Relaxed surfaces of VCo3Cu (R-3m)

Miller indices refer to the conventional cell with roughly a = 5.0 Å, c = 61.1 Å. A slab's termination, or an adsorbate's site, needn't be the most stable one. Unless it was free, the lattice is the bulk crystal's, which may come from another functional.

A (0001) slab (48 Co, 16 Cu and 16 V atoms), relaxed in RPBE:
80
Lattice="5.0639 0 0 -2.532 4.3855 0 0 0 53.9702" pbc="T T F"
Cu 1.269 0.733 7.304
Cu 3.795 0.733 7.304
Cu 0 2.924 7.316
Cu 2.532 2.92 7.304
Co 0 1.471 9.45
Co -1.258 3.65 9.45
Co 1.258 3.65 9.45
V 2.532 1.462 9.513
V 0 0 11.493
Co 2.532 0 11.46
Co -1.266 2.193 11.46
Co 1.266 2.193 11.46
Co 1.289 0.744 13.521
Co 3.775 0.744 13.521
Co 2.532 2.897 13.521
V 0 2.924 13.578
V 0 0 15.481
Co -1.265 2.193 15.573
Co 1.265 2.193 15.573
Co 0 4.384 15.573
Co 0 1.462 17.614
Co -1.265 3.654 17.614
Co 1.265 3.654 17.614
V 2.532 1.462 17.71
V 0 2.924 19.608
Co 1.243 0.718 19.669
Co 3.821 0.718 19.669
Co 2.532 2.95 19.669
Co 0 1.467 21.723
V 2.532 1.462 21.694
Co -1.262 3.652 21.723
Co 1.262 3.652 21.723
V 0 0 23.653
Co -1.264 2.194 23.754
Co 1.264 2.194 23.754
Co 0 4.383 23.754
Cu 1.269 0.733 25.907
Cu 3.795 0.733 25.907
Cu 0 2.924 25.884
Cu 2.532 2.92 25.907
Cu 0 1.466 28.063
Cu 2.532 1.462 28.086
Cu -1.263 3.653 28.063
Cu 1.263 3.653 28.063
Co 2.532 0.003 30.216
Co 1.268 2.191 30.216
Co 3.795 2.191 30.216
V 0 0 30.317
Co 1.27 0.733 32.247
Co 3.794 0.733 32.247
Co 2.532 2.919 32.247
V 0 2.924 32.276
Co 0 1.435 34.301
Co -1.289 3.668 34.301
Co 1.289 3.668 34.301
V 2.532 1.462 34.362
V 0 2.924 36.26
Co 1.266 0.731 36.356
Co 3.797 0.731 36.356
Co 2.532 2.923 36.356
Co 2.532 0.001 38.397
Co 1.267 2.192 38.397
Co 3.797 2.192 38.397
V 0 0 38.49
Co 0 1.489 40.449
V 2.532 1.462 40.392
Co -1.243 3.641 40.449
Co 1.243 3.641 40.449
V 0 0 42.477
Co 2.532 0 42.51
Co -1.266 2.193 42.51
Co 1.266 2.193 42.51
Co 1.274 0.736 44.52
Co 3.79 0.736 44.52
V 0 2.924 44.457
Co 2.532 2.914 44.52
Cu 0 1.466 46.666
Cu 2.532 1.462 46.655
Cu -1.263 3.653 46.666
Cu 1.263 3.653 46.666

A (0001) slab with H added as an adsorbate (48 Co, 16 Cu, 1 H and 16 V atoms, net moment 0.2 μB), relaxed in RPBE with the first 72 atoms held:
81
Lattice="5.0639 0 0 -2.532 4.3855 0 0 0 53.9702" pbc="T T F"
Cu 1.269 0.733 6.054
Cu 3.795 0.733 6.054
Cu 0 2.924 6.066
Cu 2.532 2.92 6.054
Co 0 1.471 8.2
Co -1.258 3.65 8.2
Co 1.258 3.65 8.2
V 2.532 1.462 8.263
V 0 0 10.243
Co 2.532 0 10.21
Co -1.266 2.193 10.21
Co 1.266 2.193 10.21
Co 1.289 0.744 12.271
Co 3.775 0.744 12.271
V 0 2.924 12.328
Co 2.532 2.897 12.271
V 0 0 14.231
Co -1.265 2.193 14.323
Co 1.265 2.193 14.323
Co 0 4.384 14.323
Co 0 1.462 16.364
Co -1.265 3.654 16.364
Co 1.265 3.654 16.364
V 2.532 1.462 16.46
Co 1.243 0.718 18.419
Co 3.821 0.718 18.419
V 0 2.924 18.358
Co 2.532 2.95 18.419
V 2.532 1.462 20.444
Co 0 1.467 20.473
Co -1.262 3.652 20.473
Co 1.262 3.652 20.473
V 0 0 22.403
Co -1.264 2.194 22.504
Co 1.264 2.194 22.504
Co 0 4.383 22.504
Cu 0 2.924 24.634
Cu 1.269 0.733 24.657
Cu 3.795 0.733 24.657
Cu 2.532 2.92 24.657
Cu 0 1.466 26.813
Cu 2.532 1.462 26.836
Cu -1.263 3.653 26.813
Cu 1.263 3.653 26.813
Co 2.532 0.003 28.966
Co 1.268 2.191 28.966
Co 3.795 2.191 28.966
V 0 0 29.067
Co 1.27 0.733 30.997
Co 3.794 0.733 30.997
V 0 2.924 31.026
Co 2.532 2.919 30.997
Co 0 1.435 33.051
V 2.532 1.462 33.112
Co -1.289 3.668 33.051
Co 1.289 3.668 33.051
V 0 2.924 35.01
Co 1.266 0.731 35.106
Co 3.797 0.731 35.106
Co 2.532 2.923 35.106
Co 2.532 0.001 37.147
Co 1.267 2.192 37.147
Co 3.797 2.192 37.147
V 0 0 37.24
V 2.532 1.462 39.142
Co 0 1.489 39.199
Co -1.243 3.641 39.199
Co 1.243 3.641 39.199
V 0 0 41.227
Co 2.532 0 41.26
Co -1.266 2.193 41.26
Co 1.266 2.193 41.26
V 0 2.924 43.158
Co 1.268 0.732 43.294
Co 3.796 0.732 43.294
Co 2.532 2.922 43.294
Cu 0 1.474 45.438
Cu 2.532 1.462 45.383
Cu -1.256 3.649 45.438
Cu 1.256 3.649 45.438
H 0 2.924 46.429

A (0001) slab with H added as an adsorbate (48 Co, 16 Cu, 1 H and 16 V atoms, net moment 0.3 μB), relaxed in RPBE with the first 72 atoms held:
81
Lattice="5.0639 0 0 -2.532 4.3855 0 0 0 53.9702" pbc="T T F"
Cu 1.269 0.733 6.054
Cu 3.795 0.733 6.054
Cu 0 2.924 6.066
Cu 2.532 2.92 6.054
Co 0 1.471 8.2
Co -1.258 3.65 8.2
Co 1.258 3.65 8.2
V 2.532 1.462 8.263
V 0 0 10.243
Co 2.532 0 10.21
Co -1.266 2.193 10.21
Co 1.266 2.193 10.21
Co 1.289 0.744 12.271
Co 3.775 0.744 12.271
V 0 2.924 12.328
Co 2.532 2.897 12.271
V 0 0 14.231
Co -1.265 2.193 14.323
Co 1.265 2.193 14.323
Co 0 4.384 14.323
Co 0 1.462 16.364
Co -1.265 3.654 16.364
Co 1.265 3.654 16.364
V 2.532 1.462 16.46
Co 1.243 0.718 18.419
Co 3.821 0.718 18.419
V 0 2.924 18.358
Co 2.532 2.95 18.419
V 2.532 1.462 20.444
Co 0 1.467 20.473
Co -1.262 3.652 20.473
Co 1.262 3.652 20.473
V 0 0 22.403
Co -1.264 2.194 22.504
Co 1.264 2.194 22.504
Co 0 4.383 22.504
Cu 0 2.924 24.634
Cu 1.269 0.733 24.657
Cu 3.795 0.733 24.657
Cu 2.532 2.92 24.657
Cu 0 1.466 26.813
Cu 2.532 1.462 26.836
Cu -1.263 3.653 26.813
Cu 1.263 3.653 26.813
Co 2.532 0.003 28.966
Co 1.268 2.191 28.966
Co 3.795 2.191 28.966
V 0 0 29.067
Co 1.27 0.733 30.997
Co 3.794 0.733 30.997
V 0 2.924 31.026
Co 2.532 2.919 30.997
Co 0 1.435 33.051
V 2.532 1.462 33.112
Co -1.289 3.668 33.051
Co 1.289 3.668 33.051
V 0 2.924 35.01
Co 1.266 0.731 35.106
Co 3.797 0.731 35.106
Co 2.532 2.923 35.106
Co 2.532 0.001 37.147
Co 1.267 2.192 37.147
Co 3.797 2.192 37.147
V 0 0 37.24
V 2.532 1.462 39.142
Co 0 1.489 39.199
Co -1.243 3.641 39.199
Co 1.243 3.641 39.199
V 0 0 41.227
Co 2.532 0 41.26
Co -1.266 2.193 41.26
Co 1.266 2.193 41.26
V 0 2.902 43.171
Co 1.273 0.719 43.253
Co 3.791 0.719 43.253
Co 2.532 2.896 43.361
Cu 0 1.437 45.354
Cu 2.532 1.418 45.449
Cu -1.262 3.627 45.439
Cu 1.262 3.627 45.439
H 0 4.327 46.422

A (0001) slab with H added as an adsorbate (48 Co, 16 Cu, 1 H and 16 V atoms, net moment 0.1 μB), relaxed in RPBE with the first 72 atoms held:
81
Lattice="5.0639 0 0 -2.532 4.3855 0 0 0 53.9702" pbc="T T F"
Cu 1.269 0.733 6.054
Cu 3.795 0.733 6.054
Cu 0 2.924 6.066
Cu 2.532 2.92 6.054
Co 0 1.471 8.2
Co -1.258 3.65 8.2
Co 1.258 3.65 8.2
V 2.532 1.462 8.263
V 0 0 10.243
Co 2.532 0 10.21
Co -1.266 2.193 10.21
Co 1.266 2.193 10.21
Co 1.289 0.744 12.271
Co 3.775 0.744 12.271
V 0 2.924 12.328
Co 2.532 2.897 12.271
V 0 0 14.231
Co -1.265 2.193 14.323
Co 1.265 2.193 14.323
Co 0 4.384 14.323
Co 0 1.462 16.364
Co -1.265 3.654 16.364
Co 1.265 3.654 16.364
V 2.532 1.462 16.46
Co 1.243 0.718 18.419
Co 3.821 0.718 18.419
V 0 2.924 18.358
Co 2.532 2.95 18.419
V 2.532 1.462 20.444
Co 0 1.467 20.473
Co -1.262 3.652 20.473
Co 1.262 3.652 20.473
V 0 0 22.403
Co -1.264 2.194 22.504
Co 1.264 2.194 22.504
Co 0 4.383 22.504
Cu 0 2.924 24.634
Cu 1.269 0.733 24.657
Cu 3.795 0.733 24.657
Cu 2.532 2.92 24.657
Cu 0 1.466 26.813
Cu 2.532 1.462 26.836
Cu -1.263 3.653 26.813
Cu 1.263 3.653 26.813
Co 2.532 0.003 28.966
Co 1.268 2.191 28.966
Co 3.795 2.191 28.966
V 0 0 29.067
Co 1.27 0.733 30.997
Co 3.794 0.733 30.997
V 0 2.924 31.026
Co 2.532 2.919 30.997
Co 0 1.435 33.051
V 2.532 1.462 33.112
Co -1.289 3.668 33.051
Co 1.289 3.668 33.051
V 0 2.924 35.01
Co 1.266 0.731 35.106
Co 3.797 0.731 35.106
Co 2.532 2.923 35.106
Co 2.532 0.001 37.147
Co 1.267 2.192 37.147
Co 3.797 2.192 37.147
V 0 0 37.24
V 2.532 1.462 39.142
Co 0 1.489 39.199
Co -1.243 3.641 39.199
Co 1.243 3.641 39.199
V 0 0 41.227
Co 2.532 0 41.26
Co -1.266 2.193 41.26
Co 1.266 2.193 41.26
Co 1.265 0.73 43.224
V -0.016 2.915 43.207
Co 3.78 0.742 43.305
Co 2.533 2.902 43.305
Cu 1.239 3.639 45.391
Cu -0.022 1.436 45.45
Cu 2.488 1.436 45.473
Cu -1.299 3.649 45.45
H 1.215 0.701 46.464

A (0001) slab with S added as an adsorbate (48 Co, 16 Cu, 1 S and 16 V atoms, net moment 0.2 μB), relaxed in RPBE with the first 72 atoms held:
81
Lattice="5.0639 0 0 -2.532 4.3855 0 0 0 53.9702" pbc="T T F"
Cu 1.269 0.733 6.054
Cu 3.795 0.733 6.054
Cu 0 2.924 6.066
Cu 2.532 2.92 6.054
Co 0 1.471 8.2
Co -1.258 3.65 8.2
Co 1.258 3.65 8.2
V 2.532 1.462 8.263
V 0 0 10.243
Co 2.532 0 10.21
Co -1.266 2.193 10.21
Co 1.266 2.193 10.21
Co 1.289 0.744 12.271
Co 3.775 0.744 12.271
V 0 2.924 12.328
Co 2.532 2.897 12.271
V 0 0 14.231
Co -1.265 2.193 14.323
Co 1.265 2.193 14.323
Co 0 4.384 14.323
Co 0 1.462 16.364
Co -1.265 3.654 16.364
Co 1.265 3.654 16.364
V 2.532 1.462 16.46
Co 1.243 0.718 18.419
Co 3.821 0.718 18.419
V 0 2.924 18.358
Co 2.532 2.95 18.419
V 2.532 1.462 20.444
Co 0 1.467 20.473
Co -1.262 3.652 20.473
Co 1.262 3.652 20.473
V 0 0 22.403
Co -1.264 2.194 22.504
Co 1.264 2.194 22.504
Co 0 4.383 22.504
Cu 0 2.924 24.634
Cu 1.269 0.733 24.657
Cu 3.795 0.733 24.657
Cu 2.532 2.92 24.657
Cu 0 1.466 26.813
Cu 2.532 1.462 26.836
Cu -1.263 3.653 26.813
Cu 1.263 3.653 26.813
Co 2.532 0.003 28.966
Co 1.268 2.191 28.966
Co 3.795 2.191 28.966
V 0 0 29.067
Co 1.27 0.733 30.997
Co 3.794 0.733 30.997
V 0 2.924 31.026
Co 2.532 2.919 30.997
Co 0 1.435 33.051
V 2.532 1.462 33.112
Co -1.289 3.668 33.051
Co 1.289 3.668 33.051
V 0 2.924 35.01
Co 1.266 0.731 35.106
Co 3.797 0.731 35.106
Co 2.532 2.923 35.106
Co 2.532 0.001 37.147
Co 1.267 2.192 37.147
Co 3.797 2.192 37.147
V 0 0 37.24
V 2.532 1.462 39.142
Co 0 1.489 39.199
Co -1.243 3.641 39.199
Co 1.243 3.641 39.199
V 0 0 41.227
Co 2.532 0 41.26
Co -1.266 2.193 41.26
Co 1.266 2.193 41.26
V 0.001 2.919 43.178
Co 1.271 0.715 43.259
Co 3.795 0.716 43.26
Co 2.534 2.891 43.371
Cu 0.001 1.433 45.366
Cu 2.533 1.455 45.481
Cu -1.287 3.611 45.453
Cu 1.29 3.611 45.453
S 0.001 4.32 47.133

A (0001) slab with S added as an adsorbate (48 Co, 16 Cu, 1 S and 16 V atoms, net moment 0.5 μB), relaxed in RPBE with the first 72 atoms held:
81
Lattice="5.0639 0 0 -2.532 4.3855 0 0 0 53.9702" pbc="T T F"
Cu 1.269 0.733 6.054
Cu 3.795 0.733 6.054
Cu 0 2.924 6.066
Cu 2.532 2.92 6.054
Co 0 1.471 8.2
Co -1.258 3.65 8.2
Co 1.258 3.65 8.2
V 2.532 1.462 8.263
V 0 0 10.243
Co 2.532 0 10.21
Co -1.266 2.193 10.21
Co 1.266 2.193 10.21
Co 1.289 0.744 12.271
Co 3.775 0.744 12.271
V 0 2.924 12.328
Co 2.532 2.897 12.271
V 0 0 14.231
Co -1.265 2.193 14.323
Co 1.265 2.193 14.323
Co 0 4.384 14.323
Co 0 1.462 16.364
Co -1.265 3.654 16.364
Co 1.265 3.654 16.364
V 2.532 1.462 16.46
Co 1.243 0.718 18.419
Co 3.821 0.718 18.419
V 0 2.924 18.358
Co 2.532 2.95 18.419
V 2.532 1.462 20.444
Co 0 1.467 20.473
Co -1.262 3.652 20.473
Co 1.262 3.652 20.473
V 0 0 22.403
Co -1.264 2.194 22.504
Co 1.264 2.194 22.504
Co 0 4.383 22.504
Cu 0 2.924 24.634
Cu 1.269 0.733 24.657
Cu 3.795 0.733 24.657
Cu 2.532 2.92 24.657
Cu 0 1.466 26.813
Cu 2.532 1.462 26.836
Cu -1.263 3.653 26.813
Cu 1.263 3.653 26.813
Co 2.532 0.003 28.966
Co 1.268 2.191 28.966
Co 3.795 2.191 28.966
V 0 0 29.067
Co 1.27 0.733 30.997
Co 3.794 0.733 30.997
V 0 2.924 31.026
Co 2.532 2.919 30.997
Co 0 1.435 33.051
V 2.532 1.462 33.112
Co -1.289 3.668 33.051
Co 1.289 3.668 33.051
V 0 2.924 35.01
Co 1.266 0.731 35.106
Co 3.797 0.731 35.106
Co 2.532 2.923 35.106
Co 2.532 0.001 37.147
Co 1.267 2.192 37.147
Co 3.797 2.192 37.147
V 0 0 37.24
V 2.532 1.462 39.142
Co 0 1.489 39.199
Co -1.243 3.641 39.199
Co 1.243 3.641 39.199
V 0 0 41.227
Co 2.532 0 41.26
Co -1.266 2.193 41.26
Co 1.266 2.193 41.26
V -0.002 2.925 43.186
Co 1.26 0.729 43.295
Co 3.8 0.73 43.295
Co 2.53 2.93 43.295
Cu -0.005 1.452 45.45
Cu 2.527 1.465 45.399
Cu 1.272 3.663 45.45
Cu -1.281 3.663 45.451
S -0.004 2.926 47.146

A (0001) slab with S added as an adsorbate (48 Co, 16 Cu, 1 S and 16 V atoms, net moment 0.1 μB), relaxed in RPBE with the first 72 atoms held:
81
Lattice="5.0639 0 0 -2.532 4.3855 0 0 0 53.9702" pbc="T T F"
Cu 1.269 0.733 6.054
Cu 3.795 0.733 6.054
Cu 0 2.924 6.066
Cu 2.532 2.92 6.054
Co 0 1.471 8.2
Co -1.258 3.65 8.2
Co 1.258 3.65 8.2
V 2.532 1.462 8.263
V 0 0 10.243
Co 2.532 0 10.21
Co -1.266 2.193 10.21
Co 1.266 2.193 10.21
Co 1.289 0.744 12.271
Co 3.775 0.744 12.271
V 0 2.924 12.328
Co 2.532 2.897 12.271
V 0 0 14.231
Co -1.265 2.193 14.323
Co 1.265 2.193 14.323
Co 0 4.384 14.323
Co 0 1.462 16.364
Co -1.265 3.654 16.364
Co 1.265 3.654 16.364
V 2.532 1.462 16.46
Co 1.243 0.718 18.419
Co 3.821 0.718 18.419
V 0 2.924 18.358
Co 2.532 2.95 18.419
V 2.532 1.462 20.444
Co 0 1.467 20.473
Co -1.262 3.652 20.473
Co 1.262 3.652 20.473
V 0 0 22.403
Co -1.264 2.194 22.504
Co 1.264 2.194 22.504
Co 0 4.383 22.504
Cu 0 2.924 24.634
Cu 1.269 0.733 24.657
Cu 3.795 0.733 24.657
Cu 2.532 2.92 24.657
Cu 0 1.466 26.813
Cu 2.532 1.462 26.836
Cu -1.263 3.653 26.813
Cu 1.263 3.653 26.813
Co 2.532 0.003 28.966
Co 1.268 2.191 28.966
Co 3.795 2.191 28.966
V 0 0 29.067
Co 1.27 0.733 30.997
Co 3.794 0.733 30.997
V 0 2.924 31.026
Co 2.532 2.919 30.997
Co 0 1.435 33.051
V 2.532 1.462 33.112
Co -1.289 3.668 33.051
Co 1.289 3.668 33.051
V 0 2.924 35.01
Co 1.266 0.731 35.106
Co 3.797 0.731 35.106
Co 2.532 2.923 35.106
Co 2.532 0.001 37.147
Co 1.267 2.192 37.147
Co 3.797 2.192 37.147
V 0 0 37.24
V 2.532 1.462 39.142
Co 0 1.489 39.199
Co -1.243 3.641 39.199
Co 1.243 3.641 39.199
V 0 0 41.227
Co 2.532 0 41.26
Co -1.266 2.193 41.26
Co 1.266 2.193 41.26
Co 3.802 0.729 43.246
V 0.01 2.918 43.187
Co 1.279 0.745 43.305
Co 2.526 2.905 43.305
Cu 0.041 1.438 45.444
Cu -1.238 3.638 45.392
Cu 1.307 3.631 45.444
Cu 2.541 1.457 45.455
S 3.813 0.722 47.142
